Relaxed structures from a DFT study of a Si dangling bond (backed by three O) near the interface of SiO2 on the polar faces of 4H-SiC

They can include metastable forms and reference structures, such as a clean host or a free molecule. Learned potentials proposed many of the starting structures, and made any amorphous part.

A reaction's end (C91H10O64Si120), relaxed in HSE06:
285
Lattice="11.0972 0 0 -0.4268 11.089 0 -0.8096 0.6209 25.9901" pbc="T T T"
C 4.053 4.634 0.512
C 3.159 7.625 0.638
C 7.958 1.048 0.743
C 4.931 1.634 0.656
C 0.962 5.301 0.732
C 6.151 6.863 0.715
C 8.267 9.032 0.713
C 10.846 0.115 0.779
C 1.882 2.382 0.771
C 10.008 3.053 0.802
C 7.027 3.891 0.79
C 9.176 6.068 0.821
C 0.176 8.291 0.815
C 5.3 9.817 0.79
C 2.313 10.562 0.77
Si 3.623 2.897 1.242
Si 2.745 5.852 1.18
Si 5.731 5.13 1.304
Si 4.869 8.086 1.34
Si 7.028 10.328 1.282
Si 1.455 0.663 1.392
Si 6.592 2.176 1.362
Si 0.601 3.579 1.396
Si 8.731 4.32 1.404
Si -0.232 6.585 1.447
Si 7.848 7.323 1.361
Si 1.889 8.82 1.354
Si 9.976 9.501 1.387
Si 4.03 11.044 1.37
Si 9.628 1.366 1.51
C 2.746 5.843 3.13
C 6.59 2.152 3.245
C 3.617 2.899 3.168
C 5.723 5.112 3.202
C 7.871 7.321 3.241
C 4.872 8.074 3.222
C 1.901 8.806 3.239
C 7.03 10.314 3.198
C 4.031 11.037 3.247
C 1.465 0.669 3.269
C 9.598 1.389 3.342
C 0.615 3.61 3.271
C 8.731 4.358 3.273
C -0.226 6.573 3.297
C 9.995 9.522 3.267
Si 5.305 3.388 3.848
Si 2.338 4.126 3.826
Si 4.443 6.343 3.827
Si 6.587 8.573 3.84
Si 6.167 0.43 3.867
Si 3.181 1.18 3.861
Si 0.207 1.896 3.927
Si 8.294 2.634 3.897
Si 10.441 4.845 3.898
Si 7.433 5.596 3.86
Si 1.494 7.073 3.856
Si 9.577 7.805 3.894
Si 3.602 9.308 3.87
Si 0.614 10.027 3.886
Si 8.721 10.751 3.905
C 5.31 3.382 5.746
C 2.342 4.127 5.735
C 7.439 5.597 5.748
C 4.45 6.345 5.729
C 1.492 7.074 5.748
C 6.587 8.567 5.737
C 6.167 0.418 5.756
C 3.182 1.175 5.761
C 0.199 1.898 5.798
C 8.294 2.633 5.774
C 10.441 4.85 5.773
C 9.582 7.809 5.773
C 3.605 9.306 5.761
C 0.619 10.031 5.777
C 8.721 10.755 5.782
Si 1.48 0.67 6.405
Si 9.576 1.396 6.387
Si 6.582 2.139 6.379
Si 3.611 2.894 6.388
Si 0.639 3.63 6.382
Si 8.725 4.363 6.374
Si 5.726 5.113 6.361
Si 2.761 5.845 6.383
Si -0.218 6.58 6.371
Si 7.861 7.33 6.363
Si 4.882 8.069 6.371
Si 1.905 8.8 6.39
Si 10.008 9.533 6.4
Si 7.012 10.279 6.397
Si 4.035 11.028 6.392
C 8.73 4.361 8.249
C 5.725 5.115 8.242
C -0.212 6.585 8.245
C 7.86 7.336 8.236
C 1.479 0.674 8.292
C 9.576 1.394 8.256
C 6.579 2.129 8.259
C 3.613 2.889 8.284
C 0.645 3.631 8.257
C 2.759 5.845 8.278
C 4.885 8.068 8.264
C 1.907 8.8 8.278
C 10.01 9.539 8.282
C 7.013 10.283 8.286
C 4.034 11.025 8.286
Si 10.04 3.109 8.847
Si 6.99 3.861 8.834
Si 9.162 6.119 8.822
Si 7.873 0.921 8.915
Si 4.881 1.656 8.94
Si 1.91 2.405 8.924
Si 4.033 4.612 8.917
Si 1.053 5.349 8.91
Si 6.163 6.835 8.887
Si 3.188 7.569 8.915
Si 0.197 8.304 8.899
Si 8.295 9.05 8.902
Si 5.307 9.787 8.921
Si 2.331 10.526 8.914
Si -0.665 11.27 8.907
C 10.053 3.097 10.705
C 6.983 3.852 10.682
C 9.163 6.125 10.668
C 7.878 0.927 10.822
C 1.909 2.414 10.828
C 4.038 4.613 10.821
C 1.053 5.346 10.816
C 6.166 6.834 10.781
C 3.194 7.571 10.818
C 0.194 8.298 10.786
C 8.295 9.049 10.793
C 5.309 9.788 10.823
C 2.328 10.528 10.8
C -0.668 11.279 10.795
C 4.88 1.655 10.866
Si 8.733 4.358 11.087
Si 1.473 0.679 11.405
Si 6.606 2.169 11.447
Si 5.772 5.097 11.386
Si -0.257 6.564 11.392
Si 7.883 7.303 11.383
Si 1.897 8.802 11.413
Si 10.014 9.546 11.39
Si 7.02 10.284 11.437
Si 9.587 1.43 11.451
Si 3.602 2.906 11.501
Si 0.603 3.624 11.453
Si 2.765 5.847 11.451
Si 4.902 8.063 11.462
Si 4.022 11.002 11.477
C 8.741 4.341 12.809
C 1.478 0.681 13.26
C 5.82 5.086 13.263
C -0.282 6.533 13.29
C 7.903 7.272 13.276
C 1.878 8.799 13.284
C 10.018 9.561 13.256
C 7.021 10.284 13.324
C 9.584 1.456 13.424
C 6.623 2.182 13.375
C 0.563 3.627 13.401
C 2.785 5.863 13.354
C 4.921 8.058 13.402
C 4.02 10.984 13.397
C 3.585 2.928 13.464
Si 10.195 4.795 13.838
Si 7.641 5.439 13.785
Si 9.599 7.816 13.835
Si 8.358 2.885 13.868
Si 4.557 6.3 13.919
Si 1.422 7.076 13.89
Si 0.619 10.049 13.877
Si 8.731 10.778 13.922
Si 6.17 0.435 13.959
Si 3.163 1.151 13.958
Si 0.226 1.875 13.988
Si 5.356 3.42 13.96
Si 2.242 4.202 14.036
Si 6.668 8.529 13.956
Si 3.555 9.218 14.026
C 8.723 4.411 15.125
H 1.262 7.151 15.338
O 4.796 6.16 15.547
O 9.548 7.945 15.463
O 0.67 10.216 15.52
O 6.056 0.46 15.573
O 2.954 1.029 15.588
O 0.429 1.658 15.649
O 5.545 3.639 15.587
O 1.959 4.499 15.646
O 7.004 8.563 15.584
O 3.314 8.941 15.637
O 8.741 10.516 15.551
Si 8.5 9.006 16.116
Si 1.531 0.543 16.212
H 8.706 4.45 16.21
Si 5.181 4.914 16.518
Si 6.235 0.751 17.136
H 10.397 1.749 17.083
Si 2.4 5.135 17.078
O 2.47 6.747 17.081
Si 3.083 8.252 17.103
O 7.452 1.794 17.309
O 3.862 4.521 17.356
O 6.234 5.303 17.675
O 8.786 8.945 17.679
O 4.898 1.435 17.764
O 4.542 8.245 17.767
O 6.126 10.41 17.83
O 1.228 11.489 17.812
O 10.016 1.536 17.944
O 2.064 9.084 18.048
O 1.508 4.603 18.323
Si 8.609 2.158 18.374
O 8.73 3.778 18.494
Si 5.608 9.086 18.616
O 8.967 6.475 18.692
Si 8.408 7.983 18.915
Si 1.486 10.313 18.926
O 6.801 8.074 19.008
Si 4.558 2.216 19.144
O 2.998 2.623 19.27
Si 5.877 5.034 19.266
O 5.496 3.478 19.402
Si 8.707 5.072 19.468
Si 1.878 3.711 19.633
O 0.083 10.025 19.664
O 8.167 1.465 19.769
O 4.732 6.005 19.831
O 4.933 9.62 19.964
O 7.236 5.226 20.115
O 2.536 10.645 20.134
O 0.535 3.004 20.181
O 9.066 8.58 20.249
O 4.939 1.193 20.321
H 3.98 5.614 20.289
O 9.792 4.842 20.637
Si 4.075 10.773 20.663
Si -1.002 9.684 20.808
O 2.43 4.673 20.869
Si 8.667 1.155 21.267
Si -0.517 3.583 21.282
O 9.237 10.966 21.295
H 3.068 7.876 21.425
H 3.809 7.88 21.477
O 9.544 2.445 21.724
O 1.009 6.67 21.771
O -0.243 9.011 22.073
O 7.347 0.933 22.199
Si 1.634 5.234 22.188
O 4.523 10.671 22.218
O 0.416 4.185 22.484
Si 0.176 7.632 22.773
Si 5.623 11.527 23.061
O 9.951 6.798 23.233
O 2.528 5.487 23.508
O 5.22 1.57 23.833
O 1.146 7.911 24.044
O 8.823 4.461 24.127
O 4.117 3.701 24.241
O 9.747 2.034 24.337
O 5.065 6 24.324
O 3.93 8.194 24.302
O 6.668 8.253 24.304
O 2.366 10.116 24.348
O 6.166 10.66 24.299
O 2.627 1.583 24.382
O 8.709 10.378 24.36
O -0.006 11.259 24.351
Si 9.575 5.878 24.498
Si 3.675 5.174 24.619
Si 4.08 2.203 24.76
Si 5.312 7.518 24.841
Si 2.431 8.564 24.779
Si 7.309 9.678 24.849
Si 1.493 11.326 24.919
Si 9.626 11.633 24.907
Si 8.788 3.123 25.07
O -0.11 5.672 25.311
O 7.438 2.147 25.358
O 8.536 6.759 25.379
H 0.99 3.01 25.667
H 6.249 4.5 25.686
H -0.653 8.867 25.711
H 4.461 10.449 25.688
